Relaxed structures from a DFT study of HCl adsorbed on Mo(110) precovered with 8.0 Cl per nm²

They can include metastable forms and reference structures, such as a clean host or a free molecule. Learned potentials proposed many of the starting structures, and made any amorphous part.

A slab (Cl10HMo64), relaxed in rev-vdW-DF2 with the first 32 atoms held:
75
Lattice="10.9074 0 0 -3.6358 10.2836 0 0 0 25" pbc="T T F"
Mo 0 0 6
Mo 2.727 0 6
Mo 5.454 0 6
Mo 8.181 0 6
Mo -0.909 2.571 6
Mo 1.818 2.571 6
Mo 4.545 2.571 6
Mo 7.272 2.571 6
Mo -1.818 5.142 6
Mo 0.909 5.142 6
Mo 3.636 5.142 6
Mo 6.363 5.142 6
Mo -2.727 7.713 6
Mo 0 7.713 6
Mo 2.727 7.713 6
Mo 5.454 7.713 6
Mo 0.909 1.285 8.226
Mo 3.636 1.285 8.226
Mo 6.363 1.285 8.226
Mo 9.089 1.285 8.226
Mo 0 3.856 8.226
Mo 2.727 3.856 8.226
Mo 5.454 3.856 8.226
Mo 8.181 3.856 8.226
Mo -0.909 6.427 8.226
Mo 1.818 6.427 8.226
Mo 4.545 6.427 8.226
Mo 7.272 6.427 8.226
Mo -1.818 8.998 8.226
Mo 0.909 8.998 8.226
Mo 3.636 8.998 8.226
Mo 6.363 8.998 8.226
Mo 2.727 0 10.445
Mo 7.257 2.578 10.441
Mo 3.648 5.131 10.444
Mo 9.076 5.151 10.445
Mo 5.468 7.707 10.442
Mo 0.002 0.005 10.457
Mo 8.181 0.001 10.462
Mo -0.884 2.553 10.479
Mo 1.814 2.568 10.457
Mo 4.558 2.59 10.459
Mo 0.909 5.142 10.463
Mo 6.36 5.143 10.545
Mo 0.003 7.716 10.457
Mo 2.703 7.731 10.482
Mo 8.166 7.692 10.456
Mo 1.816 10.28 10.46
Mo 3.608 1.249 12.53
Mo 9.054 1.328 12.538
Mo -0.045 3.874 12.54
Mo 1.862 6.41 12.538
Mo -1.793 9.033 12.526
Mo 3.668 8.961 12.539
Mo 6.33 1.268 12.666
Mo 2.715 3.815 12.667
Mo 5.421 3.803 12.658
Mo 8.246 3.813 12.675
Mo -0.899 6.468 12.669
Mo 4.483 6.478 12.684
Mo 7.307 6.478 12.655
Mo 6.397 9.022 12.665
Mo 0.965 1.246 12.927
Mo 0.85 9.038 12.922
Cl 10.087 0.468 14.603
Cl 6.735 2.884 14.617
Cl 1.111 3.186 14.604
Cl 4.104 4.767 14.579
Cl 8.615 5.529 14.585
Cl 0.709 7.097 14.606
Cl 5.981 7.4 14.586
Cl 2.633 9.818 14.605
Cl -0.926 10.266 14.593
H 5.04 2.438 16.367
Cl 4.153 2.033 17.224

A slab (Cl10HMo64), relaxed in rev-vdW-DF2 with the first 32 atoms held:
75
Lattice="10.9074 0 0 -3.6358 10.2836 0 0 0 25" pbc="T T F"
Mo 0 0 6
Mo 2.727 0 6
Mo 5.454 0 6
Mo 8.181 0 6
Mo -0.909 2.571 6
Mo 1.818 2.571 6
Mo 4.545 2.571 6
Mo 7.272 2.571 6
Mo -1.818 5.142 6
Mo 0.909 5.142 6
Mo 3.636 5.142 6
Mo 6.363 5.142 6
Mo -2.727 7.713 6
Mo 0 7.713 6
Mo 2.727 7.713 6
Mo 5.454 7.713 6
Mo 0.909 1.285 8.226
Mo 3.636 1.285 8.226
Mo 6.363 1.285 8.226
Mo 9.089 1.285 8.226
Mo 0 3.856 8.226
Mo 2.727 3.856 8.226
Mo 5.454 3.856 8.226
Mo 8.181 3.856 8.226
Mo -0.909 6.427 8.226
Mo 1.818 6.427 8.226
Mo 4.545 6.427 8.226
Mo 7.272 6.427 8.226
Mo -1.818 8.998 8.226
Mo 0.909 8.998 8.226
Mo 3.636 8.998 8.226
Mo 6.363 8.998 8.226
Mo 1.818 2.571 10.445
Mo 6.348 5.147 10.442
Mo 2.74 7.703 10.445
Mo 8.169 7.724 10.444
Mo 4.559 10.276 10.441
Mo 2.731 0.003 10.457
Mo 5.429 0.018 10.479
Mo -0.907 2.574 10.46
Mo 4.542 2.566 10.457
Mo 7.272 2.57 10.462
Mo -1.794 5.124 10.481
Mo 0.906 5.139 10.457
Mo 3.651 5.163 10.456
Mo 0 7.713 10.463
Mo 5.457 7.711 10.545
Mo 7.259 10.264 10.459
Mo 6.398 1.243 12.538
Mo 0.937 1.321 12.529
Mo 2.702 3.822 12.526
Mo 8.148 3.893 12.539
Mo -0.953 6.444 12.538
Mo 0.954 8.981 12.54
Mo 9.123 1.303 12.666
Mo 5.419 3.833 12.665
Mo 1.808 6.387 12.669
Mo 4.51 6.376 12.655
Mo 7.334 6.376 12.683
Mo -1.806 9.04 12.667
Mo 3.571 9.041 12.675
Mo 6.396 9.051 12.658
Mo 3.579 1.325 12.928
Mo 0.059 3.817 12.922
Cl 5.366 2.103 14.603
Cl 1.837 2.586 14.592
Cl 9.184 3.036 14.604
Cl 5.835 5.454 14.587
Cl 0.2 5.757 14.606
Cl 3.201 7.326 14.585
Cl 7.713 8.086 14.579
Cl -0.201 9.668 14.605
Cl 5.081 9.97 14.617
H 10.422 0.113 16.358
Cl 0.4 0.521 17.216

A slab (Cl10HMo64), relaxed in rev-vdW-DF2 with the first 32 atoms held:
75
Lattice="10.9074 0 0 -3.6358 10.2836 0 0 0 25" pbc="T T F"
Mo 0 0 6
Mo 2.727 0 6
Mo 5.454 0 6
Mo 8.181 0 6
Mo -0.909 2.571 6
Mo 1.818 2.571 6
Mo 4.545 2.571 6
Mo 7.272 2.571 6
Mo -1.818 5.142 6
Mo 0.909 5.142 6
Mo 3.636 5.142 6
Mo 6.363 5.142 6
Mo -2.727 7.713 6
Mo 0 7.713 6
Mo 2.727 7.713 6
Mo 5.454 7.713 6
Mo 0.909 1.285 8.226
Mo 3.636 1.285 8.226
Mo 6.363 1.285 8.226
Mo 9.089 1.285 8.226
Mo 0 3.856 8.226
Mo 2.727 3.856 8.226
Mo 5.454 3.856 8.226
Mo 8.181 3.856 8.226
Mo -0.909 6.427 8.226
Mo 1.818 6.427 8.226
Mo 4.545 6.427 8.226
Mo 7.272 6.427 8.226
Mo -1.818 8.998 8.226
Mo 0.909 8.998 8.226
Mo 3.636 8.998 8.226
Mo 6.363 8.998 8.226
Mo 1.818 2.571 10.446
Mo 6.349 5.15 10.444
Mo 2.737 7.702 10.441
Mo 8.168 7.723 10.445
Mo 4.558 10.277 10.441
Mo 2.731 0.003 10.458
Mo 5.429 0.017 10.482
Mo -0.907 2.576 10.456
Mo 4.544 2.567 10.458
Mo 7.272 2.571 10.462
Mo -1.793 5.125 10.481
Mo 0.905 5.138 10.456
Mo 3.649 5.161 10.458
Mo 0 7.713 10.462
Mo 5.452 7.714 10.545
Mo 7.258 10.264 10.458
Mo 6.395 1.249 12.539
Mo 0.936 1.321 12.527
Mo 2.702 3.819 12.527
Mo 8.149 3.896 12.54
Mo -0.957 6.445 12.541
Mo 0.954 8.98 12.539
Mo 9.124 1.308 12.665
Mo 5.423 3.836 12.668
Mo 1.807 6.387 12.665
Mo 4.508 6.378 12.654
Mo 7.335 6.383 12.683
Mo -1.809 9.034 12.668
Mo 3.571 9.045 12.683
Mo 6.396 9.05 12.655
Mo 3.579 1.325 12.924
Mo 0.059 3.815 12.924
Cl 5.363 2.107 14.605
Cl 1.819 2.571 14.605
Cl 9.185 3.027 14.6
Cl 5.817 5.46 14.597
Cl 0.209 5.756 14.599
Cl 3.194 7.329 14.582
Cl 7.698 8.117 14.591
Cl -0.2 9.667 14.605
Cl 5.063 9.971 14.583
H 8.187 5.627 16.073
Cl 8.537 5.541 17.317

A slab (Cl10HMo64), relaxed in rev-vdW-DF2 with the first 32 atoms held:
75
Lattice="10.9074 0 0 -3.6358 10.2836 0 0 0 25" pbc="T T F"
Mo 0 0 6
Mo 2.727 0 6
Mo 5.454 0 6
Mo 8.181 0 6
Mo -0.909 2.571 6
Mo 1.818 2.571 6
Mo 4.545 2.571 6
Mo 7.272 2.571 6
Mo -1.818 5.142 6
Mo 0.909 5.142 6
Mo 3.636 5.142 6
Mo 6.363 5.142 6
Mo -2.727 7.713 6
Mo 0 7.713 6
Mo 2.727 7.713 6
Mo 5.454 7.713 6
Mo 0.909 1.285 8.226
Mo 3.636 1.285 8.226
Mo 6.363 1.285 8.226
Mo 9.089 1.285 8.226
Mo 0 3.856 8.226
Mo 2.727 3.856 8.226
Mo 5.454 3.856 8.226
Mo 8.181 3.856 8.226
Mo -0.909 6.427 8.226
Mo 1.818 6.427 8.226
Mo 4.545 6.427 8.226
Mo 7.272 6.427 8.226
Mo -1.818 8.998 8.226
Mo 0.909 8.998 8.226
Mo 3.636 8.998 8.226
Mo 6.363 8.998 8.226
Mo 1.819 2.57 10.446
Mo 6.349 5.15 10.445
Mo 2.737 7.702 10.441
Mo 8.169 7.723 10.445
Mo 4.558 10.278 10.441
Mo 2.731 0.003 10.457
Mo 5.429 0.017 10.481
Mo -0.907 2.576 10.457
Mo 4.544 2.566 10.457
Mo 7.271 2.571 10.462
Mo -1.794 5.125 10.482
Mo 0.905 5.138 10.456
Mo 3.65 5.16 10.458
Mo -0.001 7.713 10.462
Mo 5.453 7.713 10.546
Mo 7.259 10.264 10.458
Mo 6.395 1.249 12.539
Mo 0.937 1.32 12.527
Mo 2.703 3.819 12.527
Mo 8.15 3.894 12.542
Mo -0.955 6.444 12.542
Mo 0.954 8.98 12.539
Mo 9.123 1.307 12.663
Mo 5.423 3.835 12.668
Mo 1.809 6.389 12.663
Mo 4.506 6.379 12.654
Mo 7.336 6.382 12.686
Mo -1.808 9.034 12.668
Mo 3.572 9.043 12.683
Mo 6.396 9.05 12.654
Mo 3.58 1.325 12.925
Mo 0.06 3.814 12.922
Cl 5.363 2.108 14.605
Cl 1.82 2.569 14.604
Cl 9.188 3.026 14.602
Cl 5.821 5.462 14.586
Cl 0.209 5.754 14.604
Cl 3.194 7.328 14.583
Cl 7.698 8.118 14.588
Cl -0.199 9.667 14.606
Cl 5.063 9.971 14.583
H 8.503 5.611 16.019
Cl 8.456 5.572 17.314

A slab (Cl10HMo64), relaxed in rev-vdW-DF2 with the first 32 atoms held:
75
Lattice="10.9074 0 0 -3.6358 10.2836 0 0 0 25" pbc="T T F"
Mo 0 0 6
Mo 2.727 0 6
Mo 5.454 0 6
Mo 8.181 0 6
Mo -0.909 2.571 6
Mo 1.818 2.571 6
Mo 4.545 2.571 6
Mo 7.272 2.571 6
Mo -1.818 5.142 6
Mo 0.909 5.142 6
Mo 3.636 5.142 6
Mo 6.363 5.142 6
Mo -2.727 7.713 6
Mo 0 7.713 6
Mo 2.727 7.713 6
Mo 5.454 7.713 6
Mo 0.909 1.285 8.226
Mo 3.636 1.285 8.226
Mo 6.363 1.285 8.226
Mo 9.089 1.285 8.226
Mo 0 3.856 8.226
Mo 2.727 3.856 8.226
Mo 5.454 3.856 8.226
Mo 8.181 3.856 8.226
Mo -0.909 6.427 8.226
Mo 1.818 6.427 8.226
Mo 4.545 6.427 8.226
Mo 7.272 6.427 8.226
Mo -1.818 8.998 8.226
Mo 0.909 8.998 8.226
Mo 3.636 8.998 8.226
Mo 6.363 8.998 8.226
Mo 10.893 0.013 10.434
Mo 1.819 2.565 10.418
Mo 4.556 2.572 10.429
Mo 3.625 5.139 10.415
Mo 5.46 7.7 10.411
Mo -0.894 10.275 10.444
Mo 5.445 0.013 10.528
Mo 8.177 0.009 10.486
Mo 7.277 2.567 10.476
Mo 9.975 2.573 10.487
Mo 9.083 5.148 10.467
Mo 0.901 5.154 10.475
Mo 6.381 5.161 10.464
Mo 0.014 7.717 10.477
Mo 2.701 7.718 10.506
Mo 8.165 7.698 10.464
Mo 5.429 3.811 12.523
Mo -1.78 9.047 12.519
Mo 0.87 1.307 12.568
Mo 0.054 3.839 12.626
Mo 2.699 3.872 12.57
Mo 1.832 6.401 12.649
Mo 4.523 6.372 12.648
Mo 7.236 6.468 12.646
Mo 3.701 8.967 12.55
Mo 6.371 9.04 12.65
Mo 6.316 1.232 12.688
Mo 3.538 1.349 12.685
Mo 9.07 1.332 12.71
Mo 8.176 3.836 12.693
Mo -0.913 6.424 12.66
Mo 0.865 9.007 12.878
Cl 10.523 0.335 14.567
Cl 4.966 2.418 14.552
Cl 3.159 5.35 14.583
Cl 8.494 5.638 14.576
Cl 0.545 7.152 14.622
Cl 5.857 7.41 14.552
Cl 2.67 9.726 14.632
Cl -0.695 10.049 14.598
Cl 8.202 2.438 14.858
Cl 0.237 3.713 15.258
H -1.001 3.14 15.378

A slab (Cl9Mo64), relaxed in rev-vdW-DF2 with the first 32 atoms held:
73
Lattice="10.9074 0 0 -3.6358 10.2836 0 0 0 25" pbc="T T F"
Mo 0 0 6
Mo 2.727 0 6
Mo 5.454 0 6
Mo 8.181 0 6
Mo -0.909 2.571 6
Mo 1.818 2.571 6
Mo 4.545 2.571 6
Mo 7.272 2.571 6
Mo -1.818 5.142 6
Mo 0.909 5.142 6
Mo 3.636 5.142 6
Mo 6.363 5.142 6
Mo -2.727 7.713 6
Mo 0 7.713 6
Mo 2.727 7.713 6
Mo 5.454 7.713 6
Mo 0.909 1.285 8.226
Mo 3.636 1.285 8.226
Mo 6.363 1.285 8.226
Mo 9.089 1.285 8.226
Mo 0 3.856 8.226
Mo 2.727 3.856 8.226
Mo 5.454 3.856 8.226
Mo 8.181 3.856 8.226
Mo -0.909 6.427 8.226
Mo 1.818 6.427 8.226
Mo 4.545 6.427 8.226
Mo 7.272 6.427 8.226
Mo -1.818 8.998 8.226
Mo 0.909 8.998 8.226
Mo 3.636 8.998 8.226
Mo 6.363 8.998 8.226
Mo 2.727 0 10.446
Mo 7.258 2.578 10.443
Mo 3.647 5.131 10.443
Mo 9.078 5.153 10.444
Mo 5.468 7.706 10.443
Mo 0.002 0.005 10.457
Mo 8.181 0 10.461
Mo -0.885 2.554 10.481
Mo 1.814 2.567 10.457
Mo 4.558 2.59 10.458
Mo 0.909 5.142 10.461
Mo 6.362 5.142 10.546
Mo 0.004 7.716 10.457
Mo 2.703 7.73 10.48
Mo 8.167 7.694 10.458
Mo 1.816 10.279 10.457
Mo 3.611 1.25 12.528
Mo 9.057 1.324 12.538
Mo -0.046 3.874 12.538
Mo 1.864 6.41 12.538
Mo -1.791 9.035 12.528
Mo 3.668 8.96 12.538
Mo 6.33 1.264 12.666
Mo 2.718 3.819 12.666
Mo 5.418 3.805 12.655
Mo 8.245 3.812 12.685
Mo -0.899 6.466 12.667
Mo 4.481 6.474 12.685
Mo 7.307 6.479 12.656
Mo 6.396 9.02 12.666
Mo 0.967 1.247 12.924
Mo 0.853 9.039 12.924
Cl 2.728 0.001 14.606
Cl 10.091 0.466 14.605
Cl 6.748 2.888 14.587
Cl 1.107 3.187 14.606
Cl 4.109 4.752 14.586
Cl 8.618 5.532 14.587
Cl 0.712 7.098 14.607
Cl 5.979 7.398 14.588
Cl 2.637 9.819 14.606
